Relaxed surfaces of Nb3Cr2AlO12 (P2/c)

Miller indices refer to the conventional cell with roughly a = 13.7 Å, b = 5.5 Å, c = 5.0 Å, beta = 88.7°. A slab's termination, or an adsorbate's site, needn't be the most stable one. Unless it was free, the lattice is the bulk crystal's, which may come from another functional.

A (31-1) slab (8 Al, 16 Cr, 24 Nb and 96 O atoms), relaxed in r2SCAN:
144
Lattice="7.4204 0 0 -2.7142 17.795 0 0 0 25.8815" pbc="T T F"
O 2.217 3.885 7.487
O -1.171 9.892 7.524
O 2.881 15.707 7.591
O 3.347 1.515 7.779
O -0.539 4.701 7.815
O -0.028 7.527 7.784
O 0.119 16.493 7.825
O 3.442 10.715 7.92
O 3.873 13.343 7.937
Cr 1.902 0.297 8.363
O 0.563 1.782 8.352
Cr 5.95 6.304 8.351
O 4.612 7.805 8.378
Nb 3.796 3.142 8.506
O 4.305 5.226 8.49
Al 2.525 12.202 8.516
O 1.229 13.619 8.469
O -2.454 17.009 8.539
Nb 0.757 3.737 8.63
Nb 0.42 9.139 8.55
O 0.897 11.218 8.603
Nb 4.464 14.938 8.629
Nb 4.799 9.759 8.663
Nb 1.406 15.57 8.694
Cr 6.482 0.694 8.969
Cr 3.119 6.7 8.978
O 5.502 2.431 9.222
Al -0.221 12.605 9.152
O 2.119 8.422 9.269
O -1.229 14.224 9.268
O 1.55 5.591 9.473
O -1.758 11.586 9.529
O 2.189 17.405 9.525
O 2.654 3.097 9.927
O -0.713 9.067 9.971
O 3.365 14.968 10.083
O 2.278 0.252 10.248
O 6.331 6.236 10.234
O 2.958 12.18 10.31
O 0.069 3.811 10.558
O 4.137 9.788 10.602
O 0.679 15.632 10.64
O 6.995 0.95 10.768
O 3.631 6.935 10.786
O 0.235 12.903 10.906
Cr 6.016 2.642 11.135
Nb 0.747 5.651 11.225
Cr 2.653 8.615 11.178
Al -0.716 14.525 11.231
Nb 4.791 11.615 11.291
Nb 1.416 17.458 11.286
O 4.742 4.143 11.352
O 1.38 10.113 11.421
O -1.979 15.949 11.404
O 4.371 1.56 11.558
O 1.009 7.532 11.586
O 5.061 13.503 11.63
Nb 1.007 0.012 11.713
Nb 5.067 5.984 11.729
Cr 3.129 3.078 11.806
Nb 1.689 11.955 11.792
Cr -0.237 9.044 11.858
Al 3.813 14.939 11.878
O 2.17 4.786 12.15
O -1.203 10.748 12.207
O 2.86 16.613 12.191
O 1.601 1.966 12.35
O 5.677 7.929 12.421
O 2.366 13.891 12.446
O -0.622 5.497 12.693
O 3.45 11.451 12.756
O 0.035 17.36 12.751
O 6.418 2.622 13.124
O -0.301 14.508 13.129
O 3.069 8.576 13.187
O 0.082 0.182 13.435
O 4.191 6.144 13.459
O 0.847 12.107 13.53
O 3.65 3.325 13.674
O 0.278 9.286 13.73
O 4.294 15.255 13.689
Cr 2.684 5.029 14.022
Al 3.341 16.929 14.003
Nb 0.759 2.118 14.088
Cr -0.681 10.995 14.074
O 4.807 0.57 14.25
Nb 4.802 8.089 14.151
Nb 1.441 14.062 14.167
O 1.439 6.541 14.294
O 5.497 12.513 14.322
O 1.068 3.96 14.459
O 5.126 9.93 14.528
O 1.713 15.919 14.477
Nb 5.077 2.458 14.589
Nb -1.682 14.41 14.594
Al 0.45 17.343 14.649
Cr -0.205 5.458 14.702
Nb 1.701 8.422 14.655
Cr 3.852 11.431 14.746
O 2.212 1.17 14.974
O 6.237 7.138 15.094
O 2.873 13.123 15.112
O -0.945 16.236 15.241
O 5.731 4.285 15.278
O 2.379 10.262 15.322
O 6.91 1.893 15.57
O 3.537 7.837 15.646
O 0.169 13.821 15.632
O 3.789 16.9 15.797
O 3.161 5.006 15.909
O -0.206 10.976 15.953
O 4.205 2.488 16.352
O 0.898 8.482 16.407
O 4.965 14.463 16.356
O 0.328 5.651 16.611
O 0.962 17.644 16.613
Al 2.668 1.468 16.728
O 4.366 11.642 16.659
Cr -0.672 7.373 16.902
Cr 3.386 13.379 16.912
Nb 5.069 4.315 17.217
Nb -1.672 16.299 17.187
O 1.55 2.856 17.277
Nb 2.028 4.934 17.33
Nb 1.691 10.336 17.25
O 2.187 14.859 17.342
Nb 2.69 16.93 17.251
O 1.219 0.455 17.411
Al -0.077 1.871 17.365
O 5.563 8.847 17.39
Nb -1.348 10.931 17.375
O 5.256 6.268 17.502
Cr 3.919 7.769 17.529
O 1.885 12.291 17.528
Cr 0.545 13.777 17.517
O 5.995 0.73 17.943
O 6.426 3.358 17.96
O 2.476 6.546 18.097
O 2.987 9.372 18.065
O -0.899 12.558 18.102
O -0.385 15.375 18.055
O 4.273 16.161 18.289
O 3.619 4.181 18.356
O 0.231 10.188 18.393

A (010) slab (4 Al, 8 Cr, 12 Nb and 48 O atoms), relaxed in r2SCAN:
72
Lattice="4.9502 0 0 -0.3411 13.7325 0 0 0 24.6024" pbc="T T F"
O 2.684 1.17 7.369
O 4.553 3.496 7.404
O 2.444 5.828 7.418
O 4.64 7.905 7.418
O 2.531 10.236 7.404
O 4.401 12.563 7.369
Cr 1.156 2.332 7.777
Cr 0.978 11.4 7.777
Al 1.067 6.866 8.01
Nb 3.713 0 8.392
Nb 3.535 4.658 8.431
Nb 3.55 9.075 8.43
O 0.359 1.094 8.868
O 1.973 3.536 8.904
O 0.161 10.196 8.904
O 1.775 12.639 8.868
O 0.198 5.673 8.955
O 1.936 8.06 8.955
O 2.831 1.03 10.127
O 4.253 12.702 10.127
O 4.448 3.559 10.158
O 2.706 5.655 10.207
O 4.379 8.077 10.207
O 2.637 10.173 10.158
Nb 1.238 0 10.548
Nb 1.068 4.6 10.597
Nb 1.066 9.133 10.597
Cr 3.638 2.287 11.435
Al 3.542 6.866 11.419
Cr 3.447 11.446 11.435
O 0.346 1.239 11.679
O 1.983 3.337 11.69
O 0.188 5.855 11.71
O 1.946 7.877 11.71
O 0.151 10.396 11.69
O 1.788 12.493 11.679
O 2.821 1.239 12.923
O 4.458 3.337 12.913
O 2.663 5.855 12.893
O 4.421 7.877 12.893
O 2.626 10.396 12.913
O 4.263 12.493 12.923
Cr 1.162 2.287 13.167
Al 1.067 6.866 13.183
Cr 0.972 11.446 13.167
Nb 3.543 4.6 14.006
Nb 3.541 9.133 14.006
Nb 3.713 0 14.054
O 1.973 3.559 14.445
O 0.23 5.655 14.396
O 1.904 8.077 14.396
O 0.161 10.173 14.445
O 0.356 1.03 14.475
O 1.778 12.702 14.475
O 2.673 5.673 15.647
O 4.411 8.06 15.647
O 2.834 1.094 15.734
O 4.448 3.536 15.699
O 2.637 10.196 15.699
O 4.251 12.639 15.734
Nb 1.238 0 16.211
Nb 1.059 4.658 16.172
Nb 1.075 9.075 16.172
Al 3.542 6.866 16.592
Cr 3.631 2.332 16.825
Cr 3.453 11.4 16.825
O 0.208 1.17 17.234
O 2.078 3.496 17.199
O -0.031 5.828 17.185
O 2.165 7.905 17.185
O 0.056 10.236 17.199
O 1.926 12.563 17.234

A (011) slab (6 Al, 12 Cr, 18 Nb and 72 O atoms), relaxed in r2SCAN:
108
Lattice="7.4204 0 0 -0.2275 13.7349 0 0 0 25.6032" pbc="T T F"
O 4.138 0.879 7.388
O 3.94 10.003 7.421
O 4.153 5.615 7.484
Cr 5.441 2.192 7.819
O 6.662 7.903 7.811
Cr 5.269 11.296 7.81
O 6.677 12.585 7.788
O 6.836 3.489 7.863
Al 5.335 6.768 8.073
O 1.506 0.772 8.236
O 1.458 5.373 8.243
O 1.301 9.802 8.219
Nb 3.202 0.134 8.832
Nb 3.137 4.757 8.865
Nb 3.037 9.232 8.869
O 4.435 3.25 8.953
O 4.296 12.371 8.955
O 4.349 7.82 9.1
O 6.136 1.25 9.244
Nb -0.043 8.896 9.23
O 5.991 10.363 9.235
Nb -0.094 13.532 9.216
Nb 0.063 4.452 9.278
O 6.035 5.83 9.406
O 1.619 12.55 9.721
O 1.799 3.457 9.775
O 1.665 7.937 9.831
O 3.502 1.218 10.296
O 3.402 5.819 10.349
O 3.329 10.353 10.296
Cr 5.145 2.301 10.637
Cr 4.981 11.432 10.627
O 6.652 3.531 10.809
Al 5.064 6.867 10.756
O 6.476 8.071 10.811
O 6.468 12.683 10.774
O 0.76 1.036 11.045
O 0.571 10.155 11.016
O 0.739 5.64 11.097
Cr 2.221 2.324 11.334
Al 2.114 6.887 11.34
Cr 2.038 11.455 11.313
O 3.873 3.369 11.689
O 3.766 7.877 11.686
O 3.694 12.505 11.663
O 5.561 1.071 12.092
O 5.475 5.675 12.091
O 5.391 10.209 12.089
Nb 7.342 0.095 12.474
Nb 7.275 4.665 12.503
Nb 7.208 9.196 12.472
O 1.206 7.912 12.639
O 1.28 3.379 12.686
O 1.099 12.515 12.656
O 2.789 1.289 12.949
O 2.608 10.424 12.918
O 2.683 5.891 12.966
Nb 4.101 4.608 13.132
Nb 4.034 9.139 13.101
Nb 3.967 13.709 13.13
O 5.918 3.595 13.515
O 5.834 8.129 13.514
O 5.747 12.733 13.512
O 0.195 1.299 13.942
O 0.122 5.927 13.918
O 0.016 10.435 13.915
Cr 1.851 2.349 14.291
Al 1.775 6.917 14.264
Cr 1.668 11.48 14.27
O 3.15 8.164 14.507
O 3.317 3.649 14.588
O 3.128 12.768 14.559
O 4.841 1.121 14.831
O 4.833 5.733 14.794
Al 6.245 6.937 14.849
O 4.657 10.273 14.795
Cr 6.328 2.372 14.977
Cr 6.164 11.503 14.967
O 0.56 3.45 15.308
O 0.487 7.985 15.255
O 0.386 12.586 15.308
O 2.224 5.866 15.773
O 2.09 10.346 15.829
O 2.269 1.254 15.883
O 5.274 7.974 16.199
Nb 3.826 9.352 16.326
Nb 3.983 0.272 16.388
O 5.318 3.441 16.369
Nb 3.932 4.908 16.374
O 5.172 12.554 16.36
O 6.96 5.984 16.505
O 7.013 1.433 16.649
Nb 0.851 4.572 16.736
Nb 0.752 9.047 16.74
O 6.874 10.554 16.651
Nb 0.686 13.669 16.772
O 2.588 4.002 17.385
O 2.431 8.431 17.361
O 2.382 13.032 17.368
Al 5.974 7.036 17.531
O 4.473 10.315 17.741
O 4.632 1.219 17.816
Cr 6.04 2.508 17.794
O 4.647 5.901 17.793
Cr 5.868 11.612 17.785
O 7.156 8.188 18.121
O -0.051 3.801 18.183
O 7.171 12.925 18.216

A (110) slab (4 Al, 8 Cr, 12 Nb and 48 O atoms), relaxed in r2SCAN:
72
Lattice="4.9502 0 0 -0.3411 14.8034 0 0 0 24.6612" pbc="T T F"
O 4.713 6.547 7.377
O 1.905 14.065 7.411
O 1.686 1.901 7.972
O 2.448 4.765 8.095
O 0.203 9.231 8.065
Cr 3.14 0.862 8.18
O 4.576 12.068 8.228
Al 1.092 5.839 8.334
Nb 3.858 7.924 8.265
O 1.992 7.37 8.593
Nb 0.785 13.401 8.676
O 4.174 2.435 8.936
O 4.8 0.01 9.02
O 2.802 9.772 9.043
Nb 3.351 4.009 9.525
Cr 0.874 1.601 9.613
O 0.12 5.04 9.574
Nb 1.258 9.034 9.772
Cr 3.66 11.414 9.839
O 2.055 12.486 9.825
O 2.422 0.353 9.872
O 4.442 7.653 9.996
O 1.833 3.157 10.4
O 0.322 10.474 10.478
O 2.634 5.565 10.824
O 4.518 12.906 10.776
Nb 3.384 14.515 11.242
O 1.977 8.127 11.331
O 0.226 0.855 11.462
O 4.316 3.566 11.526
Nb 0.965 4.615 11.539
Cr 1.151 11.991 11.513
Al 3.512 7.04 11.646
O 2.805 10.897 11.587
O 0.177 6.249 12.155
O 1.871 13.634 12.227
O 2.74 1.17 12.431
O 4.434 8.555 12.504
Al 1.099 7.764 13.012
Cr 3.46 2.813 13.145
O 1.806 3.907 13.071
Nb 3.646 10.189 13.119
O 0.295 11.238 13.132
O 4.385 13.949 13.196
O 2.634 6.677 13.327
Nb 1.227 0.289 13.417
O 1.977 9.239 13.834
O 0.093 1.898 13.882
O 4.289 4.33 14.18
O 2.778 11.647 14.258
O 0.169 7.151 14.662
O 2.556 2.318 14.833
Cr 0.951 3.39 14.819
O 2.189 14.451 14.786
Nb 3.353 5.77 14.886
Cr 3.737 13.203 15.045
O 4.491 9.764 15.084
Nb 1.26 10.795 15.133
O 1.809 5.032 15.615
O -0.189 14.794 15.638
O 0.437 12.369 15.722
Nb 3.826 1.403 15.982
O 2.619 7.434 16.065
Al 3.519 8.965 16.324
O 0.035 2.736 16.43
Nb 0.753 6.88 16.393
Cr 1.471 13.942 16.478
O 4.408 5.573 16.593
O 2.163 10.039 16.563
O 2.925 12.903 16.686
O 2.706 0.739 17.247
O -0.102 8.257 17.281
